Relaxed crystal structures

Zr5N4 (P-3m1), relaxed in r2SCAN:
{"group": "P-3m1", "cell": {"a": 3.256, "c": 13.192}, "sites": [["Zr", "2d", "1/3", "2/3", 0.2015], ["Zr", "1a", 0, 0, 0], ["Zr", "2d", "1/3", "2/3", 0.6006], ["N", "2c", 0, 0, 0.2996], ["N", "2d", "1/3", "2/3", 0.8997]]}
